Crystal record: ScNaF4 (P4/mmm)

This crystal was derived from LaAgF4 (P4/mmm; itself a constructed crystal) by replacing La by Sc, then replacing Ag by Na.

We optimised the atoms and lattice with plane-wave r2SCAN in our DFT code, keeping the symmetry. We then ran the hybrid HSE06 (our DFT code) on the result. For comparison we relaxed it with PBEsol (our DFT code).

Computing times, on virtual CPUs of a shared AMD EPYC server
Method | k-points | One run
r2SCAN (our DFT code) | 8×8×5 | 12 s on 1 CPU
PBEsol (our DFT code) | 8×8×5 | 11 s on 1 CPU
MS-PBEl (VASP) | 8×8×5 | not given
HSE06 (our DFT code) | 4×4×3 | 14 s on 1 CPU
DD-PBE0 (our DFT code) | 4×4×3 | 18 s on 1 CPU
RPA@r2SCAN (VASP) | n/a | not given
HSE06+BSE (VASP) | 7×7×4 | not given
One run is the wall time to compute the 6-atom cell from scratch, at fixed geometry with those k-points, plus any analysis of its bands, orbitals and charges, which differs between methods. One run of DD-PBE0 (our DFT code) leaves out the run for its permittivity. The time of a method with +BSE in its name includes its semilocal bands and screening, but not the run whose gap it borrows. The RPA's time for a cell covers about twenty starts of its program, on the primitive cell and several k-meshes, which count as one run.

A machine-learned potential finds that this structure, once disturbed, distorts and gains at least 37 meV per atom.

Band gap (eV): r2SCAN gives 5.87, HSE06 gives 7.72, PBEsol gives 5.25
Formation energy (eV/atom): r2SCAN gives −3.821, PBEsol gives −3.532
Volume per atom (Å³): r2SCAN gives 11.48, PBEsol gives 11.52
Mean static permittivity: r2SCAN gives 11.6, PBEsol gives 13.9
Bulk modulus (GPa): PBEsol gives 84
Harmonic-mean electron mass (m_e): r2SCAN gives 3.109, PBEsol gives 2.978

In r2SCAN the gap is indirect; the valence edge is mainly F p; the conduction edge is mainly Sc d. The hybrid DD-PBE0 in our DFT code disagrees on the band gap, giving 10.92 eV. Excitons were added by the Bethe-Salpeter equation (HSE06+BSE, in VASP), on r2SCAN bands moved rigidly to the gap of HSE06. In tests, such excitons' binding energies lay 10 to 90% above those of published calculations. The ions are held still. In a polar crystal their screening weakens the real binding, at times severalfold if it is well under 1 eV. The equation's k-mesh and limited bands can put its refractive index 5% off, or 10% near the absorption edge. HSE06's gap is often 1 to 3 eV too narrow in a wide-gap crystal, and about 1 eV in a thin film, which puts the excitons too low by as much, and an index up to 15% too high. In HSE06+BSE, the lowest direct exciton's binding energy is 2.46 eV, the lowest bright exciton's energy is 6.08 eV and the mean refractive index at 589 nm is 1.59. The binding energy counts from the smallest direct gap, and that exciton is dark or weak.

At 0 K, r2SCAN finds no imaginary vibration at the zone centre, though the machine-learned potential SevenNet-0 finds it unstable, with imaginary vibration in a supercell of 48 atoms (down to 122i cm⁻¹). The RPA's numerical error is about 5 meV per atom in a crystal with a clear gap and 15 in one without, or at times three times that, so it doesn't resolve smaller differences. In RPA@r2SCAN (VASP), at the r2SCAN geometry, this crystal's formation energy from the elements is −3.755 eV/atom.

The crystal is tetragonal (P4/mmm). Its primitive cell in extended XYZ format, in Å:
6
Lattice="3.5791 0 0 0 3.5791 0 0 0 5.3752" pbc="T T T"
F 0 1.79 1.494
F 0 1.79 3.881
F 1.79 0 1.494
F 1.79 0 3.881
Na 0 0 0
Sc 1.79 1.79 2.688

Na has 8 F at 2.33 Å; Sc has 8 F at 2.15 Å.